Relaxed structures from a DFT study of these cases:
- a Ga vacancy with added 3 H near the interface of amorphous Al2O3 on amorphous InGaZnO4
- a Ga vacancy near the interface of amorphous Al2O3 on amorphous InGaZnO4

They can include metastable forms and reference structures, such as a clean host or a free molecule. Learned potentials proposed many of the starting structures, and made any amorphous part.

A periodic cell (Al52Ga19H3In20O158Zn20, charge +4, net moment 2 μB), relaxed in HSE06:
272
Lattice="11 0 0 0 11 0 0 0 25.6374" pbc="T T T"
O 7.535 9.481 0.216
O 0.248 9.916 0.209
Ga 8.305 3.743 0.261
In 2.592 3.918 0.549
Zn 6.894 0.246 0.637
O 5.662 7.22 0.64
Zn 3.539 0.522 0.674
Ga 5.666 5.325 1.016
In 3.566 7.524 1.046
In 9.389 9.095 0.952
O 9.039 5.27 1.107
In 10.986 6.119 1.133
O 1.392 7.716 1.134
O 5.793 3.232 1.17
O 3.826 5.394 1.36
O 9.093 2.634 1.536
Zn 10.984 2.873 1.611
O 0.44 0.944 1.739
O 3.296 9.882 1.712
O 3.144 2.149 1.772
Zn 1.431 9.668 1.777
O 1.002 4.385 2.232
O 5.749 0.253 2.339
O 9.677 7.544 2.414
O 8.804 10.571 2.411
Ga 5.629 2.078 2.516
O 6.387 5.612 2.781
Zn 8.408 5.926 2.815
Ga 10.361 0.276 3.043
O 4.295 7.765 3.057
Zn 8.726 2.893 3.366
Ga 2.827 1.938 3.546
O 0.403 9.692 3.46
In 4.292 9.9 3.532
O 7.087 2.043 3.702
O 1.039 6.64 3.721
Zn 4.981 4.693 3.857
Ga 10.727 7.932 3.851
O 4.577 2.635 3.985
Ga 1.454 4.817 3.986
In 7.402 10.919 4.031
Zn 2.858 7.121 4.109
In 6.079 7.356 4.167
O 9.5 4.367 4.318
O 10.065 1.465 4.41
O 6.066 9.406 4.44
O 2.905 0.329 4.493
O 1.713 2.944 4.58
O 3.249 5.199 4.595
O 8.074 6.91 4.696
Zn 1.506 9.784 5.056
O 6.426 4.24 5.215
Zn 10.806 3.186 5.331
O 3.024 8.655 5.315
O 8.837 10.081 5.349
Ga 5.934 2.459 5.385
O 10.745 8.14 5.668
In 8.284 5.083 5.807
O 6.785 0.958 5.925
O 0.913 4.833 5.977
O 5.386 6.688 6.005
In 8.708 8.236 6.322
In 9.842 0.547 6.359
In 2.804 3.979 6.434
Zn 2.686 0.732 6.503
Zn 0.287 6.501 6.644
O 0.847 10.681 6.689
O 4.681 2.993 6.791
In 3.713 7.479 6.906
Zn 5.647 4.953 6.981
O 10.091 2.558 7.053
O 9.384 6.322 7.184
O 4.29 0.05 7.398
O 7.182 8.786 7.563
In 6.535 10.786 7.575
O 2.282 2.304 7.674
O 7.473 4.381 7.662
O 1.611 7.567 7.67
O 3.726 5.446 7.755
Ga 0.828 9.26 7.891
O 8.595 0.464 8.066
Ga 4.345 2.056 8.452
In 8.083 2.524 8.48
In 0.334 2.935 8.712
O 4.353 8.256 8.695
O 6.173 1.686 8.751
Zn 8.752 5.469 8.823
O 10.204 9.081 8.755
Ga 4.048 10.067 8.986
O 2.086 9.653 9.242
In 6.415 7.99 9.306
Ga 4.235 5.309 9.541
O 9.435 3.756 9.59
O 5.971 5.911 9.643
Zn 2.049 7.601 9.631
O 0.108 1.117 9.664
O 5.943 10.084 9.671
O 3.72 0.757 9.809
O 4.214 3.465 9.826
In 9.501 10.89 9.896
Zn 1.79 0.436 9.998
O 1.517 4.001 10.002
O 8.37 7.037 10.032
Ga 9.972 7.959 10.29
O 0.422 6.896 10.501
Zn 6.319 0.849 10.57
O 8.199 1.394 10.585
O 3.297 6.512 10.639
Ga 2.848 3.134 11.021
Zn 7.141 5.789 11.178
O 9.841 9.464 11.404
In 0.977 5.237 11.639
O 5.945 7.687 11.626
O 2.242 1.505 11.731
In 9.063 2.865 11.698
Zn 3.857 0.258 11.847
O 3.339 9.418 11.825
Ga 4.092 7.652 11.856
O 5.357 1.299 12.175
H 6.319 8.368 12.2
O 7.959 4.575 12.302
O 10.841 3.522 12.37
O 2.838 4.338 12.38
O 10.213 0.854 12.848
O 8.965 7.151 12.881
Ga 0.941 1.486 13.028
Ga 10.545 9.947 13.12
O 8.121 7.874 13.308
O 0.637 8.393 13.422
Ga 2.38 9.095 13.41
O 3.414 7.415 13.497
O 0.43 5.65 13.593
Ga 5.98 2.024 13.69
O 7.829 2.254 13.691
O 1.407 10.775 13.834
O 5.788 3.856 13.915
Zn 3.921 4.437 13.903
Al 7.659 4.189 14.025
H 7.353 9.958 14.132
Al 10.971 4.055 14.177
O 6.404 10.101 14.243
O 1.042 2.648 14.352
Al 0.532 7.048 14.589
O 9.409 10.009 14.57
H 5.915 8.303 14.752
In 9.216 1.145 14.893
O 9.325 3.912 14.861
O 7.366 5.692 15.017
O 3.075 9.296 15.132
O 5.309 1.485 15.363
O 4.074 5.751 15.427
Al 3.591 7.548 15.396
O 5.573 7.702 15.439
O 10.088 7.274 15.541
O 1.9 6.812 15.63
O 3.089 3.5 15.745
Al 1.896 10.47 15.728
Al 6.151 10.962 15.774
Al 5.778 5.761 15.898
O 0.623 4.337 16.048
Al 9.749 9.006 16
Al 1.333 2.576 16.116
Al 2.354 5.134 16.14
Al 8.539 6.549 16.118
O 7.789 0.383 16.292
O 2.207 1.071 16.275
O 10.478 1.968 16.391
Al 4.579 2.789 16.436
O 8.138 8.313 16.413
O 0.38 9.705 16.367
Al 9.724 3.626 16.71
O 5.731 4.136 16.761
O 5.464 9.812 16.895
Al 6.493 8.307 17.05
O 8.865 5.188 17.212
O 8.036 2.852 17.277
O 3.827 7.711 17.332
O 6.632 6.442 17.398
O 2.636 10.209 17.643
Al 7.236 4.362 17.674
Al 7.859 1.211 17.858
O 4.238 1.978 17.93
O 2.439 5.269 17.879
Al 4.091 9.349 17.896
O 1.489 2.643 18.043
Al 0.883 9.626 18.109
Al 2.574 1.095 18.159
Al 2.659 6.92 18.419
O 10.281 3.556 18.51
O 1.308 7.999 18.584
O 10.143 9.148 18.625
O 6.435 0.592 18.677
Al 10.855 1.851 18.746
Al 1.102 4.356 18.707
O 0.839 0.27 18.837
O 9.305 0.876 18.791
O 6.705 8.529 18.796
O 0.069 5.792 18.92
Al 7.17 6.815 19.219
Al 9.417 5.094 19.265
Al 10.643 7.486 19.326
O 7.428 4.787 19.369
O 8.903 6.869 19.371
Al 5.061 1.553 19.497
O 4.492 9.383 19.654
Al 9.433 10.358 19.7
Al 6.326 10.015 19.848
O 3.298 0.912 19.876
O 3.423 6.768 19.987
O 1.861 4.282 20.373
O 5.906 6.419 20.396
O 0.446 1.964 20.48
O 5.936 2.845 20.466
O 7.945 10.246 20.538
Al 0.945 0.234 20.753
Al 6.105 4.654 20.834
Al 4.811 7.805 20.769
O 5.515 0.398 20.904
O 2.025 9.793 20.858
O 9.76 4.715 20.966
O 0.075 7.498 21.041
Al 3.71 10.505 20.967
Al 2.926 5.513 21.114
O 10.407 10.432 21.113
Al 1.299 3.038 21.515
O 6.161 8.838 21.474
O 4.346 4.607 21.688
Al 6.565 1.702 21.824
Al 0.039 5.8 21.844
Al 1.632 8.203 21.789
O 3.578 8.282 22.02
O 1.798 6.32 22.194
Al 7.566 9.656 22.158
O 8.23 2.375 22.251
O 7.162 4.876 22.322
Al 8.848 4.218 22.409
O 2.676 2.477 22.529
O 0.972 0.508 22.561
O 0.445 4.021 22.661
O 3.833 10.959 22.767
Al 10.581 10.268 22.89
O 6.978 0.149 23.024
Al 4.116 3.393 22.95
O 9.034 9.099 23
O 5.576 2.417 23.145
O 9.75 5.939 23.101
Al 2.446 0.875 23.327
O 0.747 8.893 23.278
O 5.02 6.491 23.638
Al 4.126 7.954 23.637
Al 6.566 5.79 23.717
Al 9.264 7.475 23.746
Al 5.326 10.869 23.723
Al 8.658 1.714 23.853
O 9.965 0.544 24.199
O 9.316 3.537 24.205
O 7.572 7.186 24.203
O 5.338 9.168 24.24
Al 0.104 3.926 24.344
O 4.038 3.486 24.722
O 2.819 8.097 24.782
O 2.139 0.535 24.986
Al 5.691 2.646 25.024
Al 1.028 8.404 24.993
O 6.695 4.644 25.118
O 5.174 0.822 25.233
O 7.47 1.979 25.172
O 10.276 7.653 25.202
Al 6.52 8.239 25.17
O 1.018 5.107 25.259
O 0.599 2.569 25.35
Al 0.424 0.748 25.483

A periodic cell (Al52Ga19H3In20O158Zn20, charge +3, net moment 1 μB), relaxed in HSE06:
272
Lattice="11 0 0 0 11 0 0 0 25.6374" pbc="T T T"
O 7.56 9.506 0.204
O 0.266 9.931 0.195
Ga 8.316 3.78 0.28
Zn 6.927 0.272 0.647
In 2.607 3.942 0.556
O 5.679 7.239 0.625
Zn 3.56 0.549 0.674
Ga 5.684 5.351 1.041
In 3.589 7.556 1.05
In 9.409 9.114 0.961
O 9.048 5.298 1.137
O 1.411 7.735 1.116
O 5.814 3.253 1.173
In 0.005 6.139 1.17
O 3.838 5.427 1.339
O 9.102 2.656 1.539
Zn 10.995 2.877 1.611
O 0.446 0.951 1.731
O 3.322 9.879 1.673
O 3.145 2.171 1.756
Zn 1.451 9.681 1.768
O 1.018 4.382 2.23
O 5.772 0.287 2.321
O 9.69 7.57 2.416
O 8.816 10.593 2.409
Ga 5.692 2.109 2.533
O 6.4 5.639 2.801
Zn 8.417 5.961 2.861
Ga 10.377 0.286 3.051
O 4.337 7.784 3.071
Zn 8.763 2.922 3.381
O 0.417 9.7 3.441
Ga 2.873 1.955 3.535
In 4.356 9.923 3.479
O 7.133 2.058 3.718
O 1.052 6.654 3.657
Zn 5.025 4.735 3.913
Ga 10.726 7.94 3.869
O 4.612 2.668 3.976
Ga 1.465 4.834 3.979
Zn 2.879 7.131 4.1
In 7.45 10.932 4.074
O 9.519 4.392 4.339
In 6.12 7.387 4.268
O 2.973 0.325 4.441
O 10.078 1.476 4.41
O 6.094 9.431 4.427
O 1.749 2.937 4.576
O 3.261 5.208 4.572
O 8.121 6.949 4.737
Zn 1.572 9.794 4.996
O 6.463 4.257 5.249
Zn 10.826 3.185 5.328
O 3.023 8.618 5.348
Ga 5.949 2.482 5.399
O 8.893 10.086 5.362
O 10.818 8.133 5.667
In 8.309 5.139 5.836
O 6.681 0.915 5.888
O 0.93 4.842 5.926
O 5.36 6.661 6.054
In 9.912 0.529 6.393
In 2.814 3.962 6.401
Zn 2.725 0.719 6.482
Zn 0.313 6.482 6.648
In 8.867 8.342 6.553
O 0.951 10.722 6.609
O 4.708 3.027 6.803
In 3.666 7.452 6.95
O 10.181 2.537 7.049
Zn 5.677 4.957 7.071
O 9.434 6.325 7.229
O 4.275 10.992 7.401
O 7.134 8.778 7.568
In 6.484 10.782 7.575
O 2.336 2.295 7.671
O 7.528 4.388 7.689
O 3.618 5.431 7.74
O 1.57 7.546 7.721
Ga 0.822 9.273 7.798
O 8.517 0.54 7.992
O 10.073 9.28 8.283
Ga 4.303 2.066 8.456
In 8.05 2.528 8.521
In 0.346 2.884 8.738
O 4.32 8.235 8.728
O 6.127 1.683 8.762
Zn 8.845 5.465 8.868
Ga 4.008 10.039 9.001
O 2.001 9.614 9.25
In 6.368 7.949 9.298
Ga 4.09 5.307 9.523
O 5.856 5.839 9.52
O 9.453 3.715 9.612
O 0.064 1.058 9.651
Zn 1.777 7.607 9.706
O 5.902 10.066 9.695
In 9.474 10.76 9.734
O 3.658 0.738 9.794
O 4.2 3.464 9.824
Zn 1.736 0.379 10.036
O 1.543 3.937 10.021
O 8.26 6.958 10.081
Zn 6.316 0.829 10.571
O 8.213 1.296 10.565
O 3.134 6.508 10.629
O 0.225 6.806 10.63
Ga 2.892 3.063 11.044
Zn 6.988 5.629 11.096
Ga 9.671 7.646 11.078
O 9.885 9.463 11.349
O 5.855 7.514 11.543
O 2.225 1.461 11.743
In 9.054 2.77 11.708
In 1.016 5.16 11.65
Zn 3.887 0.24 11.816
Ga 4.024 7.638 11.808
O 3.314 9.421 11.803
O 5.302 1.398 12.121
H 6.453 8.009 12.136
O 7.885 4.484 12.251
O 10.82 3.488 12.384
O 2.874 4.279 12.393
O 10.215 0.849 12.857
O 8.932 7.268 12.86
Ga 0.936 1.486 13.043
O 7.884 8.006 13.11
Ga 10.517 9.958 13.095
O 0.63 8.4 13.377
Ga 2.375 9.121 13.405
O 3.399 7.434 13.476
O 0.461 5.621 13.589
Ga 6.021 1.832 13.731
O 7.862 2.211 13.698
Zn 3.965 4.326 13.919
H 7.179 10.22 13.876
O 1.403 10.778 13.86
O 5.794 3.715 13.958
Al 7.609 4.139 13.998
O 6.361 10.656 14.134
Al 10.946 4.046 14.175
O 1.029 2.647 14.369
Al 0.54 7.047 14.539
H 6.12 7.842 14.63
O 9.412 10.008 14.561
In 9.221 1.12 14.917
O 9.302 3.942 14.859
O 7.31 5.646 15.017
O 3.067 9.292 15.133
O 4.057 5.73 15.397
Al 3.584 7.537 15.352
O 5.603 7.648 15.42
O 5.294 1.52 15.477
O 10.119 7.261 15.515
O 1.894 6.818 15.606
Al 1.885 10.468 15.727
O 3.065 3.494 15.772
Al 6.169 0.035 15.863
Al 5.741 5.745 15.944
Al 8.57 6.509 16.001
Al 9.75 8.98 15.96
Al 1.321 2.58 16.131
O 0.602 4.34 16.061
Al 2.336 5.139 16.119
O 2.178 1.066 16.301
O 7.831 0.355 16.357
O 10.463 1.98 16.406
O 8.149 8.26 16.375
O 0.369 9.697 16.374
Al 4.556 2.81 16.486
Al 9.711 3.644 16.707
O 5.694 4.151 16.83
O 5.486 9.776 16.851
Al 6.522 8.282 17.035
O 8.853 5.214 17.194
O 8.021 2.872 17.281
O 3.841 7.703 17.298
O 6.589 6.435 17.441
Al 7.233 4.393 17.678
O 2.644 10.204 17.652
Al 7.867 1.239 17.889
O 2.431 5.281 17.863
Al 4.105 9.343 17.866
O 4.198 2 17.98
O 1.475 2.653 18.057
Al 0.881 9.627 18.113
Al 2.557 1.092 18.177
Al 2.669 6.928 18.399
O 10.267 3.573 18.513
O 1.314 7.998 18.579
O 6.413 0.604 18.656
Al 1.098 4.372 18.698
O 10.153 9.158 18.657
O 0.837 0.279 18.838
O 9.306 0.906 18.828
Al 10.853 1.872 18.758
O 6.736 8.548 18.78
O 0.066 5.802 18.924
Al 7.18 6.829 19.217
Al 9.416 5.102 19.281
Al 10.645 7.493 19.332
O 7.449 4.785 19.381
O 8.908 6.876 19.399
Al 5.045 1.558 19.517
O 4.504 9.382 19.631
Al 9.444 10.376 19.713
Al 6.332 10.021 19.837
O 3.275 0.901 19.909
O 3.437 6.775 19.971
O 1.866 4.298 20.366
O 5.918 6.425 20.394
O 0.454 1.978 20.489
O 5.947 2.845 20.473
O 7.947 10.272 20.536
Al 0.964 0.247 20.754
Al 6.121 4.66 20.834
Al 4.825 7.809 20.757
O 5.517 0.398 20.898
O 2.019 9.785 20.851
O 9.777 4.716 20.978
O 0.083 7.501 21.045
Al 3.711 10.481 20.974
Al 2.939 5.522 21.101
O 10.416 10.457 21.124
Al 1.312 3.055 21.517
O 6.177 8.843 21.456
O 4.356 4.613 21.675
Al 6.577 1.705 21.832
Al 0.054 5.808 21.849
Al 1.635 8.211 21.788
O 3.598 8.312 22.005
O 1.821 6.337 22.187
Al 7.573 9.668 22.153
O 8.241 2.389 22.261
O 7.171 4.89 22.326
Al 8.855 4.236 22.418
O 2.692 2.493 22.527
O 0.995 0.513 22.562
O 0.474 4.044 22.671
O 3.844 10.965 22.768
Al 10.594 10.284 22.896
O 6.975 0.156 23.013
Al 4.13 3.41 22.952
O 9.042 9.115 22.995
O 5.59 2.434 23.146
O 9.763 5.956 23.103
Al 2.466 0.892 23.327
O 0.753 8.899 23.275
O 5.027 6.5 23.606
Al 4.141 7.966 23.627
Al 6.574 5.808 23.721
Al 9.278 7.494 23.748
Al 5.335 10.879 23.727
Al 8.685 1.75 23.866
O 9.981 0.565 24.196
O 9.329 3.564 24.21
O 7.582 7.205 24.195
O 5.356 9.176 24.231
Al 0.119 3.951 24.352
O 4.053 3.502 24.722
O 2.835 8.108 24.767
O 2.157 0.559 24.985
Al 5.706 2.662 25.03
Al 1.042 8.41 24.991
O 6.712 4.67 25.126
O 5.191 0.838 25.229
O 7.486 1.998 25.172
O 10.285 7.67 25.205
Al 6.543 8.263 25.171
O 0.606 2.584 25.345
O 1.023 5.131 25.273
Al 0.443 0.763 25.483

A periodic cell (Al52Ga19H3In20O158Zn20, charge +2), relaxed in HSE06:
272
Lattice="11 0 0 0 11 0 0 0 25.6374" pbc="T T T"
O 7.564 9.477 0.235
O 0.254 9.926 0.244
Ga 8.291 3.753 0.316
In 2.576 3.956 0.513
O 5.678 7.2 0.633
Zn 6.917 0.245 0.664
Zn 3.537 0.56 0.678
In 9.401 9.094 1.043
Ga 5.678 5.317 1.057
O 8.984 5.321 1.08
In 10.954 6.142 1.14
In 3.567 7.523 1.061
O 1.39 7.729 1.128
O 5.85 3.232 1.176
O 3.83 5.401 1.312
O 9.077 2.668 1.609
Zn 10.984 2.901 1.63
O 3.344 9.846 1.62
O 0.406 0.973 1.746
O 3.084 2.211 1.665
Zn 1.468 9.671 1.816
O 0.928 4.481 2.184
O 5.843 0.301 2.361
O 9.671 7.544 2.494
O 8.811 10.582 2.486
Ga 5.803 2.125 2.57
O 6.374 5.57 2.839
Zn 8.446 5.814 2.919
Ga 10.378 0.298 3.094
O 4.29 7.722 3.062
Ga 2.856 2.009 3.455
Zn 8.868 2.847 3.509
O 0.43 9.738 3.488
In 4.266 9.896 3.496
O 1.077 6.704 3.711
O 7.15 2.108 3.843
O 4.608 2.679 3.901
Zn 4.987 4.683 3.931
Ga 10.778 7.984 3.899
Ga 1.358 4.87 3.971
In 7.376 10.928 4.11
O 2.932 0.375 4.249
O 9.364 4.538 4.23
Zn 2.888 7.113 4.238
In 6.001 7.333 4.245
O 1.656 3.02 4.356
O 6.029 9.394 4.434
O 10.128 1.453 4.503
O 3.23 5.188 4.587
O 7.901 6.872 4.889
O 2.961 8.816 5.119
Zn 1.589 10.152 5.06
Ga 5.777 2.444 5.474
O 6.179 4.267 5.518
O 8.752 10.103 5.473
Zn 0.17 2.935 5.64
O 10.633 8.138 5.691
O 0.899 4.922 5.924
In 8.282 4.997 5.887
O 6.636 0.923 5.959
O 5.081 6.848 6.117
In 2.839 4.075 6.388
In 8.637 8.213 6.384
In 9.805 0.513 6.513
O 4.24 2.411 6.627
Zn 0.308 6.591 6.67
O 0.823 10.714 6.758
In 3.865 8.298 6.902
Zn 2.856 0.947 7.027
O 9.82 2.591 7.047
O 1.603 2.53 7.144
Zn 5.694 5.352 7.285
O 9.397 6.338 7.264
O 4.182 10.388 7.272
O 1.701 7.759 7.637
In 6.453 10.82 7.643
O 7.513 4.375 7.727
O 7.105 8.808 7.661
Ga 0.844 9.39 8.045
O 4.022 4.537 8.12
O 8.51 0.393 8.206
In 8.159 2.512 8.465
Ga 4.475 2.672 8.576
O 6.155 1.89 8.699
In 0.316 2.98 8.725
Zn 8.661 5.494 8.875
O 10.239 9.136 8.941
O 4.234 8.284 8.995
O 3.396 1.151 9.092
O 5.967 6.052 9.217
Ga 3.944 10.207 9.161
O 0.086 1.041 9.358
In 6.352 8.084 9.416
O 2.066 9.76 9.46
O 9.52 3.804 9.608
Zn 2.197 7.603 9.563
O 5.763 10.344 9.708
Ga 4.529 5.269 10.028
Zn 1.742 0.58 10.14
O 1.651 3.834 10.08
O 8.324 6.946 10.133
In 9.542 10.911 10.117
Ga 9.95 7.841 10.285
O 4.537 3.427 10.391
O 0.459 6.86 10.42
Zn 6.24 1.149 10.532
O 8.193 1.491 10.62
O 3.139 6.375 10.699
Ga 2.939 3.025 11.225
O 9.393 9.118 11.548
In 9.173 2.99 11.585
In 1.203 5.269 11.574
Zn 7.278 6.012 11.618
O 6.219 8.525 11.671
O 2.389 1.385 11.761
O 5.348 5.892 11.883
Ga 4.23 7.399 11.912
O 3.68 9.263 11.898
O 10.637 0.339 12.068
H 8.086 8.46 12.144
O 5.453 1.077 12.261
O 0.004 3.234 12.381
O 8.222 4.601 12.433
O 7.26 7.976 12.495
Zn 5.28 10.202 12.48
O 2.781 4.213 12.611
Ga 0.991 1.305 12.919
Ga 10.547 9.729 12.962
O 0.725 8.291 13.28
Ga 2.487 9.08 13.345
Zn 4.401 4.832 13.4
O 0.32 5.513 13.46
O 3.392 7.307 13.514
Ga 6.09 1.933 13.709
O 7.971 2.113 13.733
O 5.959 3.75 13.91
O 1.501 10.666 13.866
Al 10.98 3.88 14.121
Al 7.764 4.088 14.065
H 7.302 9.937 14.06
O 6.389 10.207 14.223
Al 0.572 6.919 14.43
O 0.493 2.115 14.475
O 9.503 10.082 14.467
H 6.068 7.866 14.624
O 9.361 3.805 14.944
In 9.357 1.176 15.04
O 7.396 5.624 15.018
O 3.11 9.186 15.136
O 4.114 5.62 15.348
O 10.098 7.248 15.328
O 5.38 1.45 15.402
Al 3.568 7.427 15.36
O 5.627 7.573 15.428
O 1.888 6.661 15.54
Al 1.908 10.373 15.675
O 3.027 3.314 15.771
Al 9.785 8.968 15.842
O 0.68 4.193 15.876
Al 5.789 5.678 15.912
Al 6.202 10.956 15.862
Al 2.415 4.982 16.023
Al 8.616 6.488 16.016
Al 1.335 2.46 16.135
O 7.866 0.315 16.339
O 2.176 0.95 16.309
O 8.194 8.253 16.335
Al 4.564 2.734 16.422
O 0.374 9.629 16.354
O 10.477 1.909 16.691
Al 9.737 3.599 16.774
O 5.733 4.078 16.788
O 5.501 9.713 16.863
Al 6.558 8.229 17.021
O 8.912 5.187 17.195
O 8.046 2.835 17.317
O 3.834 7.607 17.285
O 6.648 6.375 17.417
Al 7.252 4.362 17.68
O 2.657 10.117 17.661
O 2.419 5.199 17.791
Al 7.885 1.185 17.9
O 4.248 1.901 17.922
Al 4.109 9.249 17.857
O 1.522 2.601 18.057
Al 0.892 9.575 18.102
Al 2.581 1.02 18.163
Al 2.651 6.832 18.377
O 10.317 3.57 18.546
O 6.436 0.532 18.645
O 1.322 7.939 18.555
Al 10.859 1.811 18.682
Al 1.146 4.302 18.726
O 10.183 9.118 18.692
O 0.852 0.224 18.826
O 6.764 8.485 18.765
O 9.295 0.858 18.87
O 0.127 5.762 18.983
Al 7.205 6.773 19.224
Al 9.46 5.071 19.307
O 7.471 4.755 19.38
O 8.938 6.834 19.388
Al 10.677 7.461 19.353
Al 5.066 1.496 19.489
O 4.516 9.311 19.624
Al 9.447 10.325 19.734
Al 6.34 9.952 19.834
O 3.306 0.853 19.882
O 3.43 6.707 19.954
O 1.907 4.23 20.377
O 5.917 6.373 20.372
O 0.461 1.939 20.453
O 5.958 2.792 20.456
O 7.947 10.199 20.545
Al 0.953 0.213 20.742
Al 6.12 4.611 20.835
Al 4.817 7.75 20.756
O 5.525 0.34 20.882
O 2.023 9.757 20.858
O 9.767 4.699 21.007
Al 3.72 10.441 20.967
Al 2.943 5.476 21.113
O 0.084 7.482 21.071
O 10.414 10.422 21.141
Al 1.306 2.994 21.516
O 6.176 8.777 21.452
O 4.37 4.569 21.672
Al 6.578 1.65 21.831
Al 1.635 8.188 21.811
Al 0.054 5.781 21.874
O 3.593 8.269 22.003
O 1.822 6.298 22.187
Al 7.561 9.614 22.166
O 8.236 2.348 22.265
O 7.166 4.861 22.325
Al 8.841 4.198 22.433
O 0.989 0.504 22.547
O 2.698 2.451 22.522
O 0.471 4 22.662
O 3.843 10.927 22.768
Al 4.137 3.364 22.948
Al 10.591 10.267 22.91
O 6.958 0.107 23.008
O 9.038 9.085 23.008
O 5.593 2.385 23.139
O 9.773 5.936 23.133
Al 2.459 0.855 23.326
O 0.756 8.891 23.298
O 5.015 6.47 23.582
Al 4.137 7.938 23.634
Al 6.56 5.779 23.724
Al 5.328 10.85 23.744
Al 9.268 7.471 23.777
Al 8.694 1.735 23.879
O 9.982 0.544 24.201
O 9.312 3.54 24.207
O 7.567 7.179 24.195
O 5.359 9.143 24.242
Al 0.098 3.938 24.345
O 4.059 3.481 24.707
O 2.824 8.076 24.768
O 2.131 0.535 24.981
Al 5.71 2.648 25.032
Al 1.035 8.415 25.023
O 6.684 4.626 25.107
O 5.188 0.817 25.239
O 7.493 1.966 25.183
O 1.005 5.139 25.228
O 10.266 7.677 25.232
Al 6.546 8.236 25.197
O 0.575 2.579 25.349
Al 0.429 0.757 25.514
